Relaxed structures: Fm-3m Mg2Si(111) on Fm-3m BaF2(111)

1 cell of Mg2Si(111) on 1 of BaF2(111), with [1-10] along [10-1]; the film is strained by −2.6% and −2.6% in the plane and +1.4% along its normal. The learned potential PET-MAD placed the film on the substrate, for up to three pairs of terminations. DFT then relaxed up to 6 Å on each side of the interface, with the rest of the substrate held and the rest of the film rigid, and the same atoms of each slab alone.

The interface (6 Ba, 12 F, 14 Mg and 7 Si atoms), relaxed in r2SCAN+rVV10:
39
Lattice="4.3524 0 0 -2.1762 3.7693 0 0 0 60.48" pbc="T T F"
F 2.177 3.768 7.586
Ba 2.173 1.251 8.411
F -0.001 2.509 9.318
F 2.177 1.258 11.055
Ba -0.005 2.512 11.965
F 0 0 12.866
F 0 2.513 14.643
Ba 0 0 15.531
F 2.176 1.256 16.419
F 0 0 18.196
Ba 2.176 1.256 19.085
F 0 2.513 19.973
F 2.176 1.256 21.75
Ba 0.001 2.514 22.646
F 0.002 0.003 23.542
F 0.008 2.521 25.324
Ba 0.009 0.009 26.221
F 2.185 1.267 27.069
Mg 2.191 1.268 29.054
Si 0.015 0.012 29.854
Mg 0.015 2.526 30.835
Mg 0.019 0.012 32.642
Si 0.02 2.525 33.587
Mg 2.197 1.269 34.523
Mg 0.021 2.525 36.349
Si 2.197 1.269 37.287
Mg 0.021 0.013 38.224
Mg 2.197 1.269 40.051
Si 0.021 0.013 40.989
Mg 0.021 2.526 41.926
Mg 0.021 0.013 43.752
Si 0.021 2.526 44.69
Mg 2.197 1.269 45.628
Mg 0.021 2.525 47.454
Si 2.197 1.27 48.37
Mg 0.022 0.013 49.326
Mg 2.199 1.269 51.107
Si 0.021 0.013 52.111
Mg 0.022 2.527 52.88

The strained slab of Fm-3m Mg2Si(111) alone (14 Mg and 7 Si atoms), relaxed in r2SCAN+rVV10:
21
Lattice="4.3524 0 0 -2.1762 3.7693 0 0 0 38.4" pbc="T T F"
Mg 2.2 1.279 7.314
Si 0.024 0.022 8.057
Mg 0.024 2.535 9.05
Mg 0.025 0.022 10.854
Si 0.025 2.535 11.799
Mg 2.202 1.279 12.731
Mg 0.026 2.535 14.558
Si 2.202 1.279 15.496
Mg 0.026 0.022 16.433
Mg 2.202 1.279 18.259
Si 0.026 0.023 19.197
Mg 0.026 2.535 20.135
Mg 0.026 0.022 21.961
Si 0.026 2.535 22.899
Mg 2.202 1.279 23.837
Mg 0.026 2.535 25.663
Si 2.202 1.28 26.578
Mg 0.027 0.022 27.535
Mg 2.204 1.279 29.316
Si 0.026 0.023 30.32
Mg 0.027 2.536 31.088
